Relaxed structures: LiMgInO3

In LiMgInO3, every In atom was replaced by Al, Ga or Tl. Each began in the structure of LiMgInO3, and the atoms and the lattice relaxed within its symmetry.

LiMgInO3 (Imm2), relaxed in PBEsol (VASP):
{"group": "Imm2", "cell": {"a": 3.099, "b": 4.277, "c": 9.282}, "sites": [["In", "2a", 0, 0, 0.3268], ["Li", "2a", 0, 0, 0.9986], ["Mg", "2a", 0, 0, 0.6521], ["O", "2b", 0, 0.5, 0.3069], ["O", "2b", 0, 0.5, 0.6595], ["O", "2b", 0, 0.5, 0.9938]]}

LiMgInO3 (Imm2), relaxed in LDA (SIESTA):
{"group": "Imm2", "cell": {"a": 3.079, "b": 4.258, "c": 9.201}, "sites": [["In", "2a", 0, 0, 0.3267], ["Li", "2a", 0, 0, 0.9973], ["Mg", "2a", 0, 0, 0.6526], ["O", "2b", 0, 0.5, 0.3078], ["O", "2b", 0, 0.5, 0.6588], ["O", "2b", 0, 0.5, 0.9944]]}

LiMgAlO3 (Imm2), relaxed in r2SCAN (VASP):
{"group": "Imm2", "cell": {"a": 2.843, "b": 3.973, "c": 8.772}, "sites": [["Al", "2a", 0, 0, 0.327], ["Li", "2a", 0, 0, 0.9804], ["Mg", "2a", 0, 0, 0.6519], ["O", "2b", 0, 0.5, 0.3193], ["O", "2b", 0, 0.5, 0.6819], ["O", "2b", 0, 0.5, 0.9771]]}

LiMgAlO3 (Imm2), relaxed in PBEsol (VASP):
{"group": "Imm2", "cell": {"a": 2.852, "b": 3.988, "c": 8.8}, "sites": [["Al", "2a", 0, 0, 0.3269], ["Li", "2a", 0, 0, 0.9815], ["Mg", "2a", 0, 0, 0.6519], ["O", "2b", 0, 0.5, 0.3192], ["O", "2b", 0, 0.5, 0.6812], ["O", "2b", 0, 0.5, 0.9769]]}

LiMgAlO3 (Imm2), relaxed in LDA (SIESTA):
{"group": "Imm2", "cell": {"a": 2.828, "b": 3.952, "c": 8.715}, "sites": [["Al", "2a", 0, 0, 0.3267], ["Li", "2a", 0, 0, 0.9815], ["Mg", "2a", 0, 0, 0.6519], ["O", "2b", 0, 0.5, 0.3202], ["O", "2b", 0, 0.5, 0.6802], ["O", "2b", 0, 0.5, 0.9769]]}

LiMgGaO3 (Imm2), relaxed in PBEsol (VASP):
{"group": "Imm2", "cell": {"a": 2.93, "b": 4.092, "c": 8.889}, "sites": [["Ga", "2a", 0, 0, 0.3269], ["Li", "2a", 0, 0, 0.9821], ["Mg", "2a", 0, 0, 0.6537], ["O", "2b", 0, 0.5, 0.3173], ["O", "2b", 0, 0.5, 0.6746], ["O", "2b", 0, 0.5, 0.9831]]}

LiMgGaO3 (Imm2), relaxed in LDA (SIESTA):
{"group": "Imm2", "cell": {"a": 2.907, "b": 4.065, "c": 8.816}, "sites": [["Ga", "2a", 0, 0, 0.3268], ["Li", "2a", 0, 0, 0.9823], ["Mg", "2a", 0, 0, 0.6539], ["O", "2b", 0, 0.5, 0.318], ["O", "2b", 0, 0.5, 0.6733], ["O", "2b", 0, 0.5, 0.9833]]}

LiMgTlO3 (Imm2), relaxed in PBEsol (VASP):
{"group": "Imm2", "cell": {"a": 3.182, "b": 4.3, "c": 9.725}, "sites": [["Li", "2a", 0, 0, 0.0181], ["Mg", "2a", 0, 0, 0.649], ["O", "2b", 0, 0.5, 0.2907], ["O", "2b", 0, 0.5, 0.6515], ["O", "2b", 0, 0.5, 0.999], ["Tl", "2a", 0, 0, 0.3294]]}

LiMgTlO3 (Imm2), relaxed in LDA (SIESTA):
{"group": "Imm2", "cell": {"a": 3.158, "b": 4.317, "c": 9.576}, "sites": [["Li", "2a", 0, 0, 0.0125], ["Mg", "2a", 0, 0, 0.6504], ["O", "2b", 0, 0.5, 0.0007], ["O", "2b", 0, 0.5, 0.2942], ["O", "2b", 0, 0.5, 0.6509], ["Tl", "2a", 0, 0, 0.3288]]}

LiMgGaO3 (Imm2), held on the lattice of LiMgInO3, relaxed in r2SCAN (VASP):
{"group": "Imm2", "cell": {"a": 3.097, "b": 4.269, "c": 9.277}, "sites": [["Ga", "2a", 0, 0, 0.3273], ["Li", "2a", 0, 0, 0.9703], ["Mg", "2a", 0, 0, 0.6575], ["O", "2b", 0, 0.5, 0.3135], ["O", "2b", 0, 0.5, 0.6874], ["O", "2b", 0, 0.5, 0.9817]]}

LiMgGaO3 (Imm2), held on the lattice of LiMgInO3, relaxed in PBEsol (VASP):
{"group": "Imm2", "cell": {"a": 3.099, "b": 4.277, "c": 9.282}, "sites": [["Ga", "2a", 0, 0, 0.3275], ["Li", "2a", 0, 0, 0.969], ["Mg", "2a", 0, 0, 0.6576], ["O", "2b", 0, 0.5, 0.3138], ["O", "2b", 0, 0.5, 0.6877], ["O", "2b", 0, 0.5, 0.9821]]}

LiMgGaO3 (Imm2), held on the lattice of LiMgInO3, relaxed in LDA (SIESTA):
{"group": "Imm2", "cell": {"a": 3.079, "b": 4.258, "c": 9.201}, "sites": [["Ga", "2a", 0, 0, 0.3273], ["Li", "2a", 0, 0, 0.9713], ["Mg", "2a", 0, 0, 0.6578], ["O", "2b", 0, 0.5, 0.3139], ["O", "2b", 0, 0.5, 0.6857], ["O", "2b", 0, 0.5, 0.9815]]}
